Relaxed point defects in YPd2P2 (I4/mmm)

Each is one defect in a periodic cell, named by the atoms that it adds and removes. Nearby atoms may have rearranged, and its site needn't be the most stable one. Unless it was free, the lattice is the bulk crystal's, which may come from another functional.

One interstitial H atom (HP4Pd4Y2), relaxed in r2SCAN with the lattice free:
11
Lattice="2.2261 -2.0383 -5.0762 -1.9832 2.0622 -4.9813 4.2327 4.1243 -0.1156" pbc="T T T"
P 2.26 2.069 -9.091
Pd 4.42 2.084 -7.445
Pd -0.047 2.046 -7.16
P 0.487 -0.002 -6.15
Y 2.371 2.108 -5.249
Y -1.906 1.998 -5.022
H 2.727 0.021 -4.339
P 4.131 4.123 -4.067
Pd 4.569 2.033 -3.055
Pd 0.374 2.09 -2.95
P 2.505 2.055 -1.234
